Relaxed surfaces of CdCN2 (R-3m)

Miller indices refer to the conventional cell with roughly a = 3.5 Å, c = 14.6 Å. A slab's termination, or an adsorbate's site, needn't be the most stable one. Unless it was free, the lattice is the bulk crystal's, which may come from another functional.

A (01-12) slab (6 C, 6 Cd and 12 N atoms), relaxed in r2SCAN+rVV10:
24
Lattice="3.5227 0 0 0 5.26 0 0 0 29.3969" pbc="T T F"
N 0 0.362 7.315
C 0 1.527 7.669
Cd 1.761 4.229 7.756
N 0 2.712 8.039
N 1.761 4.401 10.086
C 1.761 0.29 10.514
Cd 0 2.91 10.46
N 1.761 1.441 10.937
N 0 3.221 12.829
Cd 1.761 1.738 13.299
C 0 4.358 13.29
N 0 0.237 13.749
N 1.761 2.026 15.648
Cd 0 0.525 16.098
C 1.761 3.165 16.107
N 1.761 4.302 16.568
N 0 0.822 18.46
C 0 1.973 18.883
Cd 1.761 4.612 18.936
N 0 3.122 19.311
N 1.761 4.81 21.358
Cd 0 3.294 21.641
C 1.761 0.736 21.728
N 1.761 1.901 22.082
